Relaxed structures from a DFT study of an adlayer of CH3 on Ir(211)

They can include metastable forms and reference structures, such as a clean host or a free molecule. Learned potentials proposed many of the starting structures, and made any amorphous part.

A slab (CH3Ir72), relaxed in rev-vdW-DF2 with the first 36 atoms held:
76
Lattice="10.5678 0 0 -2.1136 10.3543 0 0 0 25" pbc="T T F"
Ir 9.511 0.863 6
Ir 7.397 2.589 6
Ir 5.284 4.314 6
Ir 3.17 6.04 6
Ir 1.057 7.766 6
Ir -1.057 9.492 6
Ir 3.523 0 6.788
Ir 1.409 1.726 6.788
Ir -0.705 3.451 6.788
Ir 7.75 5.177 6.788
Ir 5.636 6.903 6.788
Ir 3.523 8.629 6.788
Ir 5.988 0.863 7.575
Ir 3.875 2.589 7.575
Ir 1.761 4.314 7.575
Ir -0.352 6.04 7.575
Ir 8.102 7.766 7.575
Ir 5.988 9.492 7.575
Ir 0 0 8.363
Ir 8.454 1.726 8.363
Ir 6.341 3.451 8.363
Ir 4.227 5.177 8.363
Ir 2.114 6.903 8.363
Ir 0 8.629 8.363
Ir 2.466 0.863 9.151
Ir 0.352 2.589 9.151
Ir 8.806 4.314 9.151
Ir 6.693 6.04 9.151
Ir 4.579 7.766 9.151
Ir 2.466 9.492 9.151
Ir 7.045 0 9.938
Ir 4.932 1.726 9.938
Ir 2.818 3.451 9.938
Ir 0.705 5.177 9.938
Ir -1.409 6.903 9.938
Ir 7.045 8.629 9.938
Ir 9.495 0.847 10.717
Ir 7.382 2.568 10.717
Ir 5.269 4.295 10.718
Ir 3.154 6.02 10.719
Ir 1.043 7.743 10.719
Ir -1.069 9.472 10.718
Ir 1.386 1.699 11.458
Ir 9.842 3.429 11.453
Ir 7.731 5.15 11.455
Ir 5.615 6.878 11.455
Ir 3.505 8.601 11.457
Ir 1.392 10.329 11.457
Ir 6.004 0.861 12.258
Ir 3.881 2.595 12.254
Ir 1.758 4.33 12.261
Ir -0.368 6.062 12.288
Ir 8.101 7.776 12.265
Ir 6.005 9.5 12.258
Ir -0.001 0.001 13.136
Ir 4.224 5.175 13.149
Ir 2.12 6.906 13.148
Ir 0.012 8.64 13.13
Ir 8.458 1.728 13.15
Ir 6.341 3.446 13.153
Ir 2.465 0.854 13.777
Ir 0.347 2.574 13.778
Ir 8.796 4.288 13.771
Ir 6.662 5.997 13.766
Ir 4.581 7.752 13.778
Ir 2.458 9.481 13.778
Ir 4.881 1.651 14.5
Ir 2.761 3.381 14.501
Ir 0.65 5.094 14.504
Ir 9.127 6.838 14.534
Ir 4.878 10.277 14.5
Ir 6.998 8.531 14.551
C 8.109 8.066 16.267
H 8.983 7.261 16.355
H 8.598 8.976 16.642
H 7.396 7.641 16.989

A slab (CH3Ir72), relaxed in rev-vdW-DF2 with the first 36 atoms held:
76
Lattice="10.5678 0 0 -2.1136 10.3543 0 0 0 25" pbc="T T F"
Ir 9.511 0.863 6
Ir 7.397 2.589 6
Ir 5.284 4.314 6
Ir 3.17 6.04 6
Ir 1.057 7.766 6
Ir -1.057 9.492 6
Ir 3.523 0 6.788
Ir 1.409 1.726 6.788
Ir -0.705 3.451 6.788
Ir 7.75 5.177 6.788
Ir 5.636 6.903 6.788
Ir 3.523 8.629 6.788
Ir 5.988 0.863 7.575
Ir 3.875 2.589 7.575
Ir 1.761 4.314 7.575
Ir -0.352 6.04 7.575
Ir 8.102 7.766 7.575
Ir 5.988 9.492 7.575
Ir 0 0 8.363
Ir 8.454 1.726 8.363
Ir 6.341 3.451 8.363
Ir 4.227 5.177 8.363
Ir 2.114 6.903 8.363
Ir 0 8.629 8.363
Ir 2.466 0.863 9.151
Ir 0.352 2.589 9.151
Ir 8.806 4.314 9.151
Ir 6.693 6.04 9.151
Ir 4.579 7.766 9.151
Ir 2.466 9.492 9.151
Ir 7.045 0 9.938
Ir 4.932 1.726 9.938
Ir 2.818 3.451 9.938
Ir 0.705 5.177 9.938
Ir -1.409 6.903 9.938
Ir 7.045 8.629 9.938
Ir 9.496 0.846 10.72
Ir 7.383 2.569 10.716
Ir 5.27 4.292 10.721
Ir 3.151 6.022 10.721
Ir 1.041 7.748 10.716
Ir -1.071 9.474 10.72
Ir 1.388 1.7 11.456
Ir 9.842 3.426 11.456
Ir 7.73 5.152 11.454
Ir 5.611 6.872 11.454
Ir 3.502 8.604 11.454
Ir 1.388 10.329 11.456
Ir 5.989 0.87 12.255
Ir 3.878 2.602 12.265
Ir 1.774 4.32 12.265
Ir -0.345 6.042 12.255
Ir 8.103 7.775 12.254
Ir 5.997 9.494 12.254
Ir 0 -0.001 13.145
Ir 8.454 1.725 13.146
Ir 6.344 3.453 13.149
Ir 4.221 5.17 13.139
Ir -0.001 8.628 13.146
Ir 2.115 6.906 13.15
Ir 2.457 0.855 13.783
Ir 0.346 2.579 13.783
Ir 8.788 4.296 13.774
Ir 6.68 6.028 13.775
Ir 4.571 7.751 13.775
Ir 2.452 9.469 13.774
Ir 4.894 1.633 14.495
Ir 2.752 3.37 14.549
Ir 0.621 5.122 14.495
Ir 9.096 6.828 14.497
Ir 6.983 8.553 14.504
Ir 4.871 10.278 14.497
C 3.308 4.035 16.438
H 4.39 3.908 16.593
H 3.045 5.095 16.569
H 2.747 3.413 17.154

A slab (C4H12Ir72), relaxed in rev-vdW-DF2 with the first 36 atoms held:
88
Lattice="10.5678 0 0 -2.1136 10.3543 0 0 0 25" pbc="T T F"
Ir 9.511 0.863 6
Ir 7.397 2.589 6
Ir 5.284 4.314 6
Ir 3.17 6.04 6
Ir 1.057 7.766 6
Ir -1.057 9.492 6
Ir 3.523 0 6.788
Ir 1.409 1.726 6.788
Ir -0.705 3.451 6.788
Ir 7.75 5.177 6.788
Ir 5.636 6.903 6.788
Ir 3.523 8.629 6.788
Ir 5.988 0.863 7.575
Ir 3.875 2.589 7.575
Ir 1.761 4.314 7.575
Ir -0.352 6.04 7.575
Ir 8.102 7.766 7.575
Ir 5.988 9.492 7.575
Ir 0 0 8.363
Ir 8.454 1.726 8.363
Ir 6.341 3.451 8.363
Ir 4.227 5.177 8.363
Ir 2.114 6.903 8.363
Ir 0 8.629 8.363
Ir 2.466 0.863 9.151
Ir 0.352 2.589 9.151
Ir 8.806 4.314 9.151
Ir 6.693 6.04 9.151
Ir 4.579 7.766 9.151
Ir 2.466 9.492 9.151
Ir 7.045 0 9.938
Ir 4.932 1.726 9.938
Ir 2.818 3.451 9.938
Ir 0.705 5.177 9.938
Ir -1.409 6.903 9.938
Ir 7.045 8.629 9.938
Ir 9.494 0.843 10.717
Ir 7.38 2.565 10.717
Ir 5.272 4.294 10.71
Ir 3.153 6.02 10.718
Ir 1.04 7.742 10.717
Ir -1.068 9.471 10.71
Ir 1.392 1.704 11.459
Ir 9.847 3.427 11.458
Ir 7.739 5.156 11.459
Ir 5.619 6.881 11.459
Ir 3.506 8.604 11.458
Ir 1.399 10.334 11.459
Ir 5.995 0.875 12.301
Ir 3.875 2.6 12.265
Ir 1.772 4.34 12.273
Ir -0.346 6.052 12.3
Ir 8.103 7.777 12.266
Ir 6 9.518 12.273
Ir 0.005 0.006 13.129
Ir 8.464 1.73 13.136
Ir 6.357 3.465 13.128
Ir 4.232 5.183 13.129
Ir 2.124 6.907 13.136
Ir 0.016 8.642 13.127
Ir 2.44 0.817 13.763
Ir 0.358 2.585 13.784
Ir 8.807 4.291 13.78
Ir 6.667 5.995 13.763
Ir 4.585 7.763 13.784
Ir 2.467 9.468 13.78
Ir 4.891 1.67 14.517
Ir 2.788 3.34 14.537
Ir 9.118 6.847 14.517
Ir 7.015 8.517 14.537
Ir 0.66 5.096 14.56
Ir 4.887 10.273 14.56
C 3.875 2.899 16.278
C 8.101 8.074 16.278
C 7.625 0.612 16.427
H 4.701 2.063 16.371
C 1.284 5.789 16.428
H 8.926 7.238 16.371
H 8.714 0.529 16.538
H 2.374 5.713 16.535
H 7.329 1.662 16.565
H 4.384 3.801 16.647
H 0.981 6.836 16.57
H 8.611 8.976 16.648
H 3.136 2.51 16.995
H 7.361 7.685 16.994
H 0.784 5.144 17.17
H 5.005 10.328 17.17

A slab (C4H12Ir72), relaxed in rev-vdW-DF2 with the first 36 atoms held:
88
Lattice="10.5678 0 0 -2.1136 10.3543 0 0 0 25" pbc="T T F"
Ir 9.511 0.863 6
Ir 7.397 2.589 6
Ir 5.284 4.314 6
Ir 3.17 6.04 6
Ir 1.057 7.766 6
Ir -1.057 9.492 6
Ir 3.523 0 6.788
Ir 1.409 1.726 6.788
Ir -0.705 3.451 6.788
Ir 7.75 5.177 6.788
Ir 5.636 6.903 6.788
Ir 3.523 8.629 6.788
Ir 5.988 0.863 7.575
Ir 3.875 2.589 7.575
Ir 1.761 4.314 7.575
Ir -0.352 6.04 7.575
Ir 8.102 7.766 7.575
Ir 5.988 9.492 7.575
Ir 0 0 8.363
Ir 8.454 1.726 8.363
Ir 6.341 3.451 8.363
Ir 4.227 5.177 8.363
Ir 2.114 6.903 8.363
Ir 0 8.629 8.363
Ir 2.466 0.863 9.151
Ir 0.352 2.589 9.151
Ir 8.806 4.314 9.151
Ir 6.693 6.04 9.151
Ir 4.579 7.766 9.151
Ir 2.466 9.492 9.151
Ir 7.045 0 9.938
Ir 4.932 1.726 9.938
Ir 2.818 3.451 9.938
Ir 0.705 5.177 9.938
Ir -1.409 6.903 9.938
Ir 7.045 8.629 9.938
Ir 9.494 0.839 10.719
Ir 7.385 2.569 10.711
Ir 5.267 4.295 10.716
Ir 3.154 6.019 10.716
Ir 1.04 7.75 10.711
Ir -1.077 9.47 10.719
Ir 1.389 1.701 11.461
Ir 9.851 3.433 11.458
Ir 7.73 5.156 11.46
Ir 5.619 6.882 11.455
Ir 3.506 8.605 11.46
Ir 1.393 10.339 11.458
Ir 5.988 0.874 12.265
Ir 3.881 2.615 12.271
Ir 1.786 4.326 12.271
Ir -0.341 6.042 12.265
Ir 8.117 7.774 12.303
Ir 5.993 9.508 12.303
Ir 0.008 0.01 13.133
Ir 8.468 1.742 13.125
Ir 6.342 3.459 13.132
Ir 4.232 5.183 13.139
Ir 2.121 6.906 13.132
Ir 0.013 8.646 13.125
Ir 2.467 0.862 13.784
Ir 0.351 2.59 13.784
Ir 8.774 4.274 13.763
Ir 6.674 6.033 13.78
Ir 4.576 7.746 13.78
Ir 2.433 9.452 13.763
Ir 4.893 1.622 14.535
Ir 0.611 5.119 14.535
Ir 9.121 6.844 14.518
Ir 4.882 10.306 14.518
Ir 2.762 3.383 14.557
Ir 6.985 8.555 14.562
C 5.981 1.183 16.277
C -0.037 6.097 16.276
H 6.797 0.339 16.373
C 3.347 4.097 16.428
H -1.027 6.728 16.372
C 7.581 9.286 16.426
H 8.67 9.207 16.547
H 7.286 10.338 16.546
H 6.496 2.082 16.644
H 4.433 4.002 16.56
H 3.058 5.15 16.55
H 0.741 6.781 16.644
H 5.237 0.801 16.994
H -0.263 5.292 16.994
H 2.818 3.471 17.166
H 7.068 8.66 17.175

A slab (C4H12Ir72), relaxed in rev-vdW-DF2 with the first 36 atoms held:
88
Lattice="10.5678 0 0 -2.1136 10.3543 0 0 0 25" pbc="T T F"
Ir 9.511 0.863 6
Ir 7.397 2.589 6
Ir 5.284 4.314 6
Ir 3.17 6.04 6
Ir 1.057 7.766 6
Ir -1.057 9.492 6
Ir 3.523 0 6.788
Ir 1.409 1.726 6.788
Ir -0.705 3.451 6.788
Ir 7.75 5.177 6.788
Ir 5.636 6.903 6.788
Ir 3.523 8.629 6.788
Ir 5.988 0.863 7.575
Ir 3.875 2.589 7.575
Ir 1.761 4.314 7.575
Ir -0.352 6.04 7.575
Ir 8.102 7.766 7.575
Ir 5.988 9.492 7.575
Ir 0 0 8.363
Ir 8.454 1.726 8.363
Ir 6.341 3.451 8.363
Ir 4.227 5.177 8.363
Ir 2.114 6.903 8.363
Ir 0 8.629 8.363
Ir 2.466 0.863 9.151
Ir 0.352 2.589 9.151
Ir 8.806 4.314 9.151
Ir 6.693 6.04 9.151
Ir 4.579 7.766 9.151
Ir 2.466 9.492 9.151
Ir 7.045 0 9.938
Ir 4.932 1.726 9.938
Ir 2.818 3.451 9.938
Ir 0.705 5.177 9.938
Ir -1.409 6.903 9.938
Ir 7.045 8.629 9.938
Ir 9.494 0.843 10.717
Ir 7.38 2.565 10.717
Ir 5.272 4.294 10.71
Ir 3.153 6.02 10.717
Ir 1.04 7.742 10.717
Ir -1.068 9.471 10.71
Ir 1.392 1.704 11.459
Ir 9.847 3.427 11.458
Ir 7.739 5.156 11.459
Ir 5.619 6.881 11.459
Ir 3.506 8.604 11.458
Ir 1.399 10.334 11.459
Ir 5.995 0.875 12.3
Ir 3.875 2.6 12.266
Ir 1.772 4.341 12.273
Ir -0.346 6.052 12.3
Ir 8.103 7.777 12.265
Ir 6 9.518 12.273
Ir 0.005 0.006 13.129
Ir 8.464 1.73 13.136
Ir 6.357 3.465 13.128
Ir 4.232 5.183 13.129
Ir 2.124 6.907 13.136
Ir 0.016 8.642 13.128
Ir 2.44 0.817 13.763
Ir 0.358 2.585 13.784
Ir 8.807 4.291 13.78
Ir 6.667 5.995 13.763
Ir 4.585 7.763 13.784
Ir 2.467 9.468 13.78
Ir 4.891 1.67 14.517
Ir 2.788 3.341 14.537
Ir 9.118 6.847 14.517
Ir 7.015 8.518 14.537
Ir 0.66 5.096 14.56
Ir 4.887 10.273 14.56
C 3.875 2.896 16.277
C 8.102 8.074 16.278
C 7.619 0.616 16.427
H 4.702 2.061 16.37
C 1.278 5.793 16.427
H 8.929 7.239 16.37
H 7.363 1.679 16.543
H 1.023 6.856 16.543
H 8.702 0.492 16.561
H 4.384 3.798 16.648
H 2.361 5.668 16.561
H 8.611 8.975 16.648
H 3.136 2.506 16.994
H 7.363 7.683 16.994
H 7.073 0.01 17.17
H 0.732 5.188 17.17

A slab (C4H12Ir72), relaxed in rev-vdW-DF2 with the first 36 atoms held:
88
Lattice="10.5678 0 0 -2.1136 10.3543 0 0 0 25" pbc="T T F"
Ir 9.511 0.863 6
Ir 7.397 2.589 6
Ir 5.284 4.314 6
Ir 3.17 6.04 6
Ir 1.057 7.766 6
Ir -1.057 9.492 6
Ir 3.523 0 6.788
Ir 1.409 1.726 6.788
Ir -0.705 3.451 6.788
Ir 7.75 5.177 6.788
Ir 5.636 6.903 6.788
Ir 3.523 8.629 6.788
Ir 5.988 0.863 7.575
Ir 3.875 2.589 7.575
Ir 1.761 4.314 7.575
Ir -0.352 6.04 7.575
Ir 8.102 7.766 7.575
Ir 5.988 9.492 7.575
Ir 0 0 8.363
Ir 8.454 1.726 8.363
Ir 6.341 3.451 8.363
Ir 4.227 5.177 8.363
Ir 2.114 6.903 8.363
Ir 0 8.629 8.363
Ir 2.466 0.863 9.151
Ir 0.352 2.589 9.151
Ir 8.806 4.314 9.151
Ir 6.693 6.04 9.151
Ir 4.579 7.766 9.151
Ir 2.466 9.492 9.151
Ir 7.045 0 9.938
Ir 4.932 1.726 9.938
Ir 2.818 3.451 9.938
Ir 0.705 5.177 9.938
Ir -1.409 6.903 9.938
Ir 7.045 8.629 9.938
Ir 9.495 0.843 10.72
Ir 7.388 2.568 10.714
Ir 5.268 4.293 10.713
Ir 3.149 6.014 10.717
Ir 1.039 7.746 10.713
Ir -1.075 9.477 10.715
Ir 1.395 1.709 11.463
Ir 9.85 3.435 11.463
Ir 7.732 5.155 11.459
Ir 5.615 6.883 11.454
Ir 3.506 8.604 11.455
Ir 1.392 10.333 11.459
Ir 6.003 0.867 12.268
Ir 3.891 2.607 12.269
Ir 1.773 4.329 12.289
Ir -0.338 6.06 12.272
Ir 8.103 7.78 12.27
Ir 5.994 9.498 12.322
Ir 0.021 0.025 13.125
Ir 8.473 1.75 13.124
Ir 6.348 3.456 13.127
Ir 4.226 5.178 13.134
Ir 2.112 6.902 13.139
Ir 0.004 8.635 13.126
Ir 2.466 0.859 13.781
Ir 0.361 2.599 13.798
Ir 8.801 4.313 13.78
Ir 6.654 6.003 13.762
Ir 4.555 7.735 13.765
Ir 2.436 9.447 13.763
Ir 4.905 1.608 14.534
Ir 9.048 6.855 14.533
Ir 6.99 8.578 14.534
Ir 4.891 10.29 14.534
Ir 2.806 3.363 14.557
Ir 0.612 5.136 14.564
C 5.994 1.135 16.272
C 8.373 7.84 16.269
H 6.835 0.304 16.371
C 3.578 3.985 16.391
H 3.584 5.082 16.426
H 7.397 8.506 16.37
C 0.993 5.896 16.467
H 1.969 6.402 16.457
H 4.593 3.618 16.581
H -1.409 8.513 16.643
H 6.499 2.033 16.655
H 0.229 6.603 16.813
H 5.256 0.732 16.983
H 8.124 7.042 16.985
H 1.024 5.025 17.14
H 2.886 3.583 17.151

A slab (C6H18Ir72), relaxed in rev-vdW-DF2 with the first 36 atoms held:
96
Lattice="10.5678 0 0 -2.1136 10.3543 0 0 0 25" pbc="T T F"
Ir 9.511 0.863 6
Ir 7.397 2.589 6
Ir 5.284 4.314 6
Ir 3.17 6.04 6
Ir 1.057 7.766 6
Ir -1.057 9.492 6
Ir 3.523 0 6.788
Ir 1.409 1.726 6.788
Ir -0.705 3.451 6.788
Ir 7.75 5.177 6.788
Ir 5.636 6.903 6.788
Ir 3.523 8.629 6.788
Ir 5.988 0.863 7.575
Ir 3.875 2.589 7.575
Ir 1.761 4.314 7.575
Ir -0.352 6.04 7.575
Ir 8.102 7.766 7.575
Ir 5.988 9.492 7.575
Ir 0 0 8.363
Ir 8.454 1.726 8.363
Ir 6.341 3.451 8.363
Ir 4.227 5.177 8.363
Ir 2.114 6.903 8.363
Ir 0 8.629 8.363
Ir 2.466 0.863 9.151
Ir 0.352 2.589 9.151
Ir 8.806 4.314 9.151
Ir 6.693 6.04 9.151
Ir 4.579 7.766 9.151
Ir 2.466 9.492 9.151
Ir 7.045 0 9.938
Ir 4.932 1.726 9.938
Ir 2.818 3.451 9.938
Ir 0.705 5.177 9.938
Ir -1.409 6.903 9.938
Ir 7.045 8.629 9.938
Ir 9.495 0.842 10.714
Ir 7.38 2.569 10.714
Ir 5.268 4.293 10.714
Ir 3.152 6.02 10.714
Ir 1.041 7.745 10.714
Ir -1.075 9.472 10.714
Ir 1.396 1.71 11.455
Ir 9.846 3.431 11.466
Ir 7.737 5.162 11.455
Ir 5.619 6.883 11.466
Ir 3.51 8.613 11.455
Ir 1.392 10.334 11.466
Ir 5.997 0.879 12.281
Ir 3.888 2.6 12.281
Ir 1.77 4.33 12.281
Ir -0.339 6.052 12.281
Ir 8.111 7.781 12.281
Ir 6.001 9.504 12.281
Ir 0.005 0.007 13.098
Ir 8.457 1.73 13.14
Ir 6.346 3.458 13.099
Ir 4.23 5.181 13.14
Ir 2.118 6.909 13.098
Ir 0.003 8.632 13.14
Ir 2.454 0.854 13.774
Ir 0.344 2.577 13.773
Ir 8.795 4.306 13.774
Ir 6.685 6.028 13.773
Ir 4.569 7.756 13.773
Ir 2.458 9.479 13.774
Ir 4.902 1.691 14.536
Ir 0.676 5.143 14.536
Ir 7.017 8.595 14.535
Ir 2.728 3.344 14.596
Ir 9.069 6.796 14.596
Ir 4.842 10.246 14.596
C 5.665 2.636 16.24
C 1.443 6.089 16.237
C 7.788 9.549 16.231
H 9.612 0.252 16.263
H 6.759 2.556 16.285
H 5.377 3.694 16.274
H 2.537 6.014 16.278
H 1.151 7.147 16.273
H -1.685 9.472 16.27
C 2.513 3.089 16.661
C 8.861 6.554 16.663
C 4.638 9.998 16.663
H 2.85 2.09 16.968
H 1.465 3.218 16.965
H 9.203 5.558 16.975
H 7.814 6.682 16.969
H 4.974 8.999 16.97
H 3.593 10.132 16.972
H 7.38 0.409 17.146
H 5.208 2.091 17.082
H 0.992 5.541 17.081
H -1.085 7.326 17.145
H 7.338 9.006 17.079
H 3.136 3.855 17.15

A slab (C6H18Ir72), relaxed in rev-vdW-DF2 with the first 36 atoms held:
96
Lattice="10.5678 0 0 -2.1136 10.3543 0 0 0 25" pbc="T T F"
Ir 9.511 0.863 6
Ir 7.397 2.589 6
Ir 5.284 4.314 6
Ir 3.17 6.04 6
Ir 1.057 7.766 6
Ir -1.057 9.492 6
Ir 3.523 0 6.788
Ir 1.409 1.726 6.788
Ir -0.705 3.451 6.788
Ir 7.75 5.177 6.788
Ir 5.636 6.903 6.788
Ir 3.523 8.629 6.788
Ir 5.988 0.863 7.575
Ir 3.875 2.589 7.575
Ir 1.761 4.314 7.575
Ir -0.352 6.04 7.575
Ir 8.102 7.766 7.575
Ir 5.988 9.492 7.575
Ir 0 0 8.363
Ir 8.454 1.726 8.363
Ir 6.341 3.451 8.363
Ir 4.227 5.177 8.363
Ir 2.114 6.903 8.363
Ir 0 8.629 8.363
Ir 2.466 0.863 9.151
Ir 0.352 2.589 9.151
Ir 8.806 4.314 9.151
Ir 6.693 6.04 9.151
Ir 4.579 7.766 9.151
Ir 2.466 9.492 9.151
Ir 7.045 0 9.938
Ir 4.932 1.726 9.938
Ir 2.818 3.451 9.938
Ir 0.705 5.177 9.938
Ir -1.409 6.903 9.938
Ir 7.045 8.629 9.938
Ir 9.504 0.846 10.71
Ir 7.385 2.571 10.714
Ir 5.273 4.298 10.711
Ir 3.151 6.016 10.712
Ir 1.036 7.746 10.716
Ir -1.071 9.478 10.715
Ir 1.411 1.706 11.484
Ir 9.855 3.433 11.464
Ir 7.735 5.159 11.455
Ir 5.617 6.875 11.461
Ir 3.503 8.611 11.453
Ir 1.38 10.338 11.488
Ir 6.002 0.887 12.264
Ir 3.888 2.582 12.283
Ir 1.769 4.328 12.276
Ir -0.348 6.062 12.282
Ir 8.098 7.786 12.302
Ir 5.997 9.5 12.265
Ir 0.011 0.015 13.09
Ir 8.473 1.749 13.128
Ir 6.337 3.458 13.113
Ir 2.12 6.908 13.103
Ir -0.001 8.619 13.105
Ir 4.224 5.16 13.158
Ir 0.358 2.6 13.784
Ir 8.81 4.31 13.779
Ir 6.675 6.006 13.763
Ir 4.534 7.723 13.757
Ir 2.484 9.48 13.778
Ir 2.456 0.837 13.914
Ir 4.953 1.65 14.547
Ir 0.67 5.167 14.541
Ir 6.993 8.582 14.508
Ir 4.902 10.234 14.532
Ir 2.765 3.393 14.586
Ir 9.04 6.807 14.599
C 1.991 0.279 15.911
H -0.667 9.681 15.899
C 1.391 6.192 16.217
H 1.068 7.24 16.229
H 6.952 2.279 16.282
C 5.858 2.358 16.296
H 2.486 6.15 16.257
C 5.998 9.821 16.275
H 1.365 1.056 16.369
H 5.578 3.412 16.43
H 6.855 9.025 16.361
H 2.924 0.164 16.482
H 8.599 0.385 16.634
C 2.868 3.443 16.666
C 8.858 6.858 16.683
H 3.521 4.277 16.966
H 7.813 6.949 17.009
H 5.273 9.419 17
H 5.448 1.746 17.117
H 3.274 2.502 17.054
H 1.863 3.599 17.081
H 0.958 5.655 17.078
H 9.269 5.921 17.086
H -1.127 7.709 17.071

A slab (C6H18Ir72), relaxed in rev-vdW-DF2 with the first 36 atoms held:
96
Lattice="10.5678 0 0 -2.1136 10.3543 0 0 0 25" pbc="T T F"
Ir 9.511 0.863 6
Ir 7.397 2.589 6
Ir 5.284 4.314 6
Ir 3.17 6.04 6
Ir 1.057 7.766 6
Ir -1.057 9.492 6
Ir 3.523 0 6.788
Ir 1.409 1.726 6.788
Ir -0.705 3.451 6.788
Ir 7.75 5.177 6.788
Ir 5.636 6.903 6.788
Ir 3.523 8.629 6.788
Ir 5.988 0.863 7.575
Ir 3.875 2.589 7.575
Ir 1.761 4.314 7.575
Ir -0.352 6.04 7.575
Ir 8.102 7.766 7.575
Ir 5.988 9.492 7.575
Ir 0 0 8.363
Ir 8.454 1.726 8.363
Ir 6.341 3.451 8.363
Ir 4.227 5.177 8.363
Ir 2.114 6.903 8.363
Ir 0 8.629 8.363
Ir 2.466 0.863 9.151
Ir 0.352 2.589 9.151
Ir 8.806 4.314 9.151
Ir 6.693 6.04 9.151
Ir 4.579 7.766 9.151
Ir 2.466 9.492 9.151
Ir 7.045 0 9.938
Ir 4.932 1.726 9.938
Ir 2.818 3.451 9.938
Ir 0.705 5.177 9.938
Ir -1.409 6.903 9.938
Ir 7.045 8.629 9.938
Ir 9.493 0.841 10.713
Ir 7.376 2.572 10.722
Ir 5.271 4.296 10.72
Ir 3.164 6.024 10.713
Ir 1.045 7.748 10.713
Ir -1.069 9.473 10.709
Ir 1.391 1.702 11.454
Ir 9.84 3.431 11.461
Ir 7.726 5.16 11.482
Ir 5.639 6.881 11.482
Ir 3.514 8.611 11.461
Ir 1.394 10.333 11.458
Ir 5.991 0.886 12.288
Ir 3.873 2.608 12.298
Ir 1.763 4.326 12.264
Ir -0.338 6.061 12.268
Ir 8.116 7.764 12.281
Ir 5.999 9.497 12.272
Ir 8.447 1.722 13.14
Ir 6.348 3.445 13.117
Ir 4.238 5.202 13.104
Ir 2.117 6.918 13.117
Ir 0.003 8.626 13.141
Ir -2.111 10.352 13.108
Ir 2.448 0.837 13.77
Ir 0.322 2.534 13.757
Ir 8.815 4.303 13.777
Ir 4.578 7.76 13.765
Ir 2.454 9.487 13.774
Ir 6.692 6.042 13.908
Ir 2.767 3.394 14.514
Ir 0.679 5.054 14.527
Ir 7.046 8.636 14.543
Ir 4.846 1.663 14.559
Ir 9.162 6.803 14.574
Ir 4.85 10.247 14.593
H 5.211 5.393 16.045
C 6.264 5.69 15.957
C 7.758 9.635 16.235
H 9.494 0.31 16.287
C 1.753 4.593 16.278
H 6.916 4.887 16.328
H -1.714 9.649 16.256
H 2.56 3.747 16.379
C 5.318 2.35 16.468
H 6.41 2.419 16.579
H 6.433 6.599 16.553
C -0.874 7.092 16.569
H -0.241 7.99 16.641
C 4.601 9.852 16.636
H 4.876 3.329 16.683
H 2.259 5.491 16.662
H 5.029 8.879 16.914
H 3.537 9.858 16.903
H 0.999 4.204 16.981
H -0.346 6.239 17.01
H 8.753 7.253 17.117
H 7.369 9.052 17.088
H 7.24 0.297 17.183
H 4.915 1.599 17.166

A slab (C6H18Ir72), relaxed in rev-vdW-DF2 with the first 36 atoms held:
96
Lattice="10.5678 0 0 -2.1136 10.3543 0 0 0 25" pbc="T T F"
Ir 9.511 0.863 6
Ir 7.397 2.589 6
Ir 5.284 4.314 6
Ir 3.17 6.04 6
Ir 1.057 7.766 6
Ir -1.057 9.492 6
Ir 3.523 0 6.788
Ir 1.409 1.726 6.788
Ir -0.705 3.451 6.788
Ir 7.75 5.177 6.788
Ir 5.636 6.903 6.788
Ir 3.523 8.629 6.788
Ir 5.988 0.863 7.575
Ir 3.875 2.589 7.575
Ir 1.761 4.314 7.575
Ir -0.352 6.04 7.575
Ir 8.102 7.766 7.575
Ir 5.988 9.492 7.575
Ir 0 0 8.363
Ir 8.454 1.726 8.363
Ir 6.341 3.451 8.363
Ir 4.227 5.177 8.363
Ir 2.114 6.903 8.363
Ir 0 8.629 8.363
Ir 2.466 0.863 9.151
Ir 0.352 2.589 9.151
Ir 8.806 4.314 9.151
Ir 6.693 6.04 9.151
Ir 4.579 7.766 9.151
Ir 2.466 9.492 9.151
Ir 7.045 0 9.938
Ir 4.932 1.726 9.938
Ir 2.818 3.451 9.938
Ir 0.705 5.177 9.938
Ir -1.409 6.903 9.938
Ir 7.045 8.629 9.938
Ir 9.501 0.843 10.719
Ir 7.38 2.577 10.71
Ir 5.274 4.303 10.715
Ir 3.16 6.02 10.719
Ir 1.04 7.754 10.71
Ir -1.067 9.48 10.715
Ir 1.396 1.694 11.482
Ir 9.847 3.432 11.458
Ir 7.725 5.172 11.48
Ir 5.623 6.871 11.482
Ir 3.506 8.609 11.458
Ir 1.384 10.349 11.48
Ir 5.994 0.869 12.262
Ir 3.873 2.587 12.3
Ir 1.787 4.328 12.268
Ir -0.347 6.046 12.262
Ir 8.1 7.765 12.3
Ir 6.014 9.505 12.268
Ir 8.468 1.734 13.127
Ir 6.349 3.462 13.1
Ir 4.218 5.17 13.125
Ir 2.127 6.912 13.127
Ir 0.008 8.639 13.1
Ir 8.445 10.347 13.125
Ir 0.345 2.607 13.779
Ir 8.78 4.277 13.76
Ir 4.572 7.784 13.779
Ir 2.439 9.454 13.76
Ir 2.435 0.845 13.899
Ir 6.662 6.021 13.899
Ir 4.917 1.698 14.515
Ir 0.604 5.133 14.533
Ir 9.144 6.875 14.515
Ir 4.831 10.31 14.533
Ir 2.746 3.414 14.571
Ir 6.973 8.591 14.571
C 2.088 0.361 15.937
C 6.315 5.537 15.937
H 6.204 4.448 16.022
H -0.132 9.625 16.024
H 1.164 0.851 16.274
C 6.329 0.95 16.276
H 5.394 6.031 16.276
C -0.012 6.127 16.276
H 5.365 1.62 16.366
H -0.976 6.797 16.367
C 3.089 4.011 16.537
C 7.317 9.186 16.538
H 2.93 0.699 16.557
H 7.128 1.614 16.638
H 7.16 5.871 16.556
H 0.787 6.791 16.638
H 2.97 5.097 16.655
H 7.193 10.272 16.657
H 4.105 3.729 16.848
H 8.335 8.909 16.846
H 6.084 0.157 17.001
H -0.257 5.334 17.001
H 2.35 3.484 17.163
H 6.581 8.655 17.163
